Relaxed surfaces of Fe2LuCrO6 (R3)

Miller indices refer to the conventional cell with roughly a = 5.2 Å, c = 13.9 Å. A slab's termination, or an adsorbate's site, needn't be the most stable one. Unless it was free, the lattice is the bulk crystal's, which may come from another functional.

A (0001) slab (3 Cr, 6 Fe, 3 Lu and 18 O atoms, net moment 9 μB), relaxed in r2SCAN with the first 10 atoms held:
30
Lattice="5.1696 0 0 -2.5848 4.477 0 0 0 28.3765" pbc="T T F"
Lu 0 2.985 12.268
O 1.485 0.166 13.062
O 4.283 1.203 13.062
O 1.986 3.108 13.062
Fe 2.585 1.492 13.953
Cr 0 0 14.363
O 3.386 0.075 15.302
O 0.957 1.507 15.302
O 3.411 2.895 15.302
Fe 0 2.985 16.109
O 2.039 0.08 8.405
O 4.081 1.726 8.405
O 1.634 2.671 8.405
Lu 0 0 8.699
Fe 0 2.985 9.253
Cr 2.585 1.492 9.595
O 0.753 1.483 10.598
O -1.676 3.083 10.598
O 0.924 4.387 10.598
Fe 0 0 11.616
Lu 2.585 1.492 16.933
O -0.595 1.59 17.701
O 1.505 3.167 17.701
O -0.911 4.197 17.701
Fe 0 0 18.793
Cr 0 2.985 18.954
O 0.826 1.487 19.901
O -1.71 3.019 19.901
O 0.884 4.449 19.901
Fe 2.585 1.492 20.325

A (01-12) slab (3 Cr, 6 Fe, 3 Lu and 18 O atoms, net moment 9 μB), relaxed in r2SCAN with the first 10 atoms held:
30
Lattice="5.1696 0 0 0 5.5236 0 0 0 25.1524" pbc="T T F"
O 3.411 1.25 11.387
O 4.283 3.975 11.601
Fe 0 1.978 11.748
Fe 2.585 4.881 11.839
O 1.485 3.415 12.473
O 0.957 0.5 12.555
Cr 0 4.419 13.316
Lu 2.585 1.85 13.44
O 4.571 2.585 13.765
O 3.386 5.25 13.76
O 0.867 3.543 7.744
O 1.69 0.774 7.824
Fe 2.408 4.474 8.122
Fe 0.18 1.818 8.167
O 4.1 0.359 8.603
O 3.54 2.968 8.73
Cr 2.633 1.329 9.483
Lu 5.084 4.307 9.654
O 0.82 2.123 10.012
O 1.981 5.004 9.998
O 0.802 4.403 15.155
O 1.66 1.543 15.307
Fe 2.607 5.073 15.563
Fe 5.102 2.419 15.652
O 4.053 0.934 16.286
O 3.509 3.568 16.353
Cr 2.443 1.953 16.954
Lu 0.099 4.857 17.172
O 0.812 2.858 17.419
O 1.939 0.221 17.522

A (10-17) slab (6 Cr, 12 Fe, 6 Lu and 36 O atoms, net moment 18 μB), relaxed in r2SCAN with the first 24 atoms held:
60
Lattice="5.1696 0 0 -2.5848 11.4336 0 0 0 26.0289" pbc="T T F"
Lu 0 2.062 11.129
O -0.886 4.013 11.128
Fe 2.585 0.371 11.26
O 0.802 10.045 11.36
O 1.485 4.961 11.549
O 0.827 0.125 12.034
Fe 0 8.201 12.016
O -0.599 6.363 12.173
Cr 2.585 9.731 12.249
O 3.541 1.393 12.598
Lu 2.585 6.153 12.949
O 1.698 8.103 12.948
Fe 0 4.461 13.08
O 0.802 2.701 13.18
O -1.1 9.051 13.369
Fe 0 0.858 13.836
O 3.411 4.215 13.854
O 1.986 10.454 13.993
Cr 2.585 2.388 14.068
O 0.957 5.484 14.418
O 1.698 0.76 14.767
Lu 0 10.243 14.769
Fe 2.585 8.552 14.9
O 3.386 6.792 15
O 0.797 1.531 7.778
O 0.786 11.023 7.773
Fe 0.04 3.193 8.034
O 3.435 3.062 8.356
O 2.977 9.177 8.403
Fe 2.506 11.252 8.434
Cr 2.544 1.3 8.709
O 0.844 4.543 8.981
Lu -0.122 9.482 9.133
O 3.406 5.993 9.567
Fe 2.617 7.688 9.567
O -1.039 11.317 9.58
O 4.056 0.789 9.847
Fe 2.584 4.189 9.963
O 0.771 7.517 10.01
O 1.963 2.31 10.308
Cr -0.012 5.609 10.419
O -1.601 8.694 10.888
O 4.093 1.763 15.211
Fe 2.565 4.889 15.657
O 1.886 3.064 15.932
O 0.966 8.249 15.873
Cr 0.015 6.348 16.016
O -1.591 9.335 16.319
O -0.91 4.754 16.551
Fe 2.416 1.257 16.657
Lu -0.153 2.814 16.783
O 0.595 10.858 16.753
O 1.59 5.83 17.02
Fe 0.031 9.072 17.431
O 0.843 0.858 17.583
Lu 2.534 7.622 17.589
O -0.577 7.339 17.804
O 3.69 1.589 18.036
Cr 1.965 11.302 17.953
O 1.641 9.398 18.503

A (10-14) slab (8 Cr, 16 Fe, 8 Lu and 48 O atoms, net moment 23.8 μB), relaxed in r2SCAN with the first 36 atoms held:
80
Lattice="7.5654 0 0 0 10.3392 0 0 0 26.2417" pbc="T T F"
O 6.776 1.783 11.25
O 3.008 3.184 11.154
O 6.776 6.953 11.25
O 3.008 8.353 11.154
Fe 4.829 2.585 11.444
Fe 4.829 7.754 11.444
Fe 0.944 2.585 11.576
Fe 0.944 7.754 11.576
Lu 2.617 0 11.856
Lu 2.617 5.17 11.856
Cr 6.259 0 12.037
Cr 6.259 5.17 12.037
O 4.51 0.886 12.324
O 0.518 4.343 12.268
O 4.51 6.056 12.324
O 0.518 9.513 12.268
O 5.329 3.684 12.961
O 5.329 8.854 12.961
O 1.614 1.628 13.121
O 1.614 6.798 13.121
O 6.54 0.599 13.904
O 6.54 5.769 13.904
O 2.744 4.368 14
O 2.744 9.538 14
Fe 0.797 0 14.194
Fe 0.797 5.17 14.194
Fe 4.476 0 14.326
Fe 4.476 5.17 14.326
Lu 6.149 2.585 14.607
Lu 6.149 7.754 14.607
Cr 2.226 2.585 14.787
Cr 2.226 7.754 14.787
O 4.051 1.758 15.018
O 4.051 6.928 15.018
O 0.478 3.471 15.074
O 0.478 8.641 15.074
O 1.768 1.663 7.767
O 7.41 5.859 8.108
O 6.753 0.462 8.346
O 3.032 4.335 8.42
O 3.458 9.462 8.475
Fe 1.157 0.172 8.576
Fe 1.329 5.101 8.789
Fe 4.985 0.012 8.972
Lu 6.66 2.471 9.136
Lu 6.749 7.525 9.138
Fe 4.483 5.116 9.231
O 1 8.677 9.193
Cr 2.608 2.538 9.266
Cr 2.808 7.952 9.318
O 4.519 1.817 9.415
O 4.578 7.013 9.361
O 0.889 3.473 9.651
O 1.717 1.065 10.243
O 1.799 6.362 10.175
O 5.683 4.168 10.326
O 5.673 9.327 10.41
O 1.363 1.063 15.697
O 1.362 6.222 15.699
O 5.146 4.201 15.842
O 5.228 9.423 15.83
O 2.602 8.453 16.602
O 6.322 1.759 16.736
O 6.232 6.924 16.701
O 2.375 3.141 16.812
Fe 0.384 2.763 16.908
Fe 4.369 7.66 17.01
Fe 4.332 2.567 17.066
Fe 0.303 7.846 17.162
Lu 2.115 10.306 17.32
Cr 5.674 5.046 17.477
Cr 5.738 10.2 17.465
Lu 1.958 5.341 17.562
O 4.039 0.814 17.713
O 7.474 4.361 17.665
O 3.992 6.007 17.746
O 7.556 9.743 17.667
O 5.053 8.893 18.334
O 4.881 3.665 18.392
O 1.05 6.948 18.489
